Relaxed crystal structures

V5AlC2 (Immm), relaxed in r2SCAN:
{"group": "Immm", "cell": {"a": 3.055, "b": 5.414, "c": 11.054}, "sites": [["V", "2a", 0, 0, 0], ["V", "8l", 0, 0.2547, 0.3463], ["Al", "2d", 0.5, 0, 0.5], ["C", "4i", 0, 0, 0.1971]]}

V5InC2 (Immm), relaxed in r2SCAN:
{"group": "Immm", "cell": {"a": 3.102, "b": 5.558, "c": 11.155}, "sites": [["V", "2a", 0, 0, 0], ["V", "8l", 0, 0.2638, 0.3425], ["In", "2d", 0.5, 0, 0.5], ["C", "4i", 0, 0, 0.198]]}

Nb5AlC2 (Immm), relaxed in r2SCAN:
{"group": "Immm", "cell": {"a": 3.299, "b": 5.879, "c": 12.083}, "sites": [["Nb", "2a", 0, 0, 0], ["Nb", "8l", 0, 0.2523, 0.3468], ["Al", "2d", 0.5, 0, 0.5], ["C", "4i", 0, 0, 0.1964]]}

Nb5GaC2 (Immm), relaxed in r2SCAN:
{"group": "Immm", "cell": {"a": 3.299, "b": 5.858, "c": 12.014}, "sites": [["Nb", "2a", 0, 0, 0], ["Nb", "8l", 0, 0.2521, 0.3479], ["Ga", "2d", 0.5, 0, 0.5], ["C", "4i", 0, 0, 0.1971]]}

V5SiC2 (Immm), relaxed in r2SCAN:
{"group": "Immm", "cell": {"a": 3.03, "b": 5.326, "c": 10.973}, "sites": [["V", "2a", 0, 0, 0], ["V", "8l", 0, 0.2483, 0.3496], ["Si", "2d", 0.5, 0, 0.5], ["C", "4i", 0, 0, 0.1982]]}

V5GaC2 (Immm), relaxed in r2SCANh:
{"group": "Immm", "cell": {"a": 3.055, "b": 5.352, "c": 10.962}, "sites": [["V", "2a", 0, 0, 0], ["V", "8l", 0, 0.2541, 0.3477], ["Ga", "2d", 0.5, 0, 0.5], ["C", "4i", 0, 0, 0.198]]}

Nb5InC2 (Immm), relaxed in r2SCAN:
{"group": "Immm", "cell": {"a": 3.329, "b": 5.981, "c": 12.193}, "sites": [["Nb", "2a", 0, 0, 0], ["Nb", "8l", 0, 0.2584, 0.3439], ["In", "2d", 0.5, 0, 0.5], ["C", "4i", 0, 0, 0.1965]]}
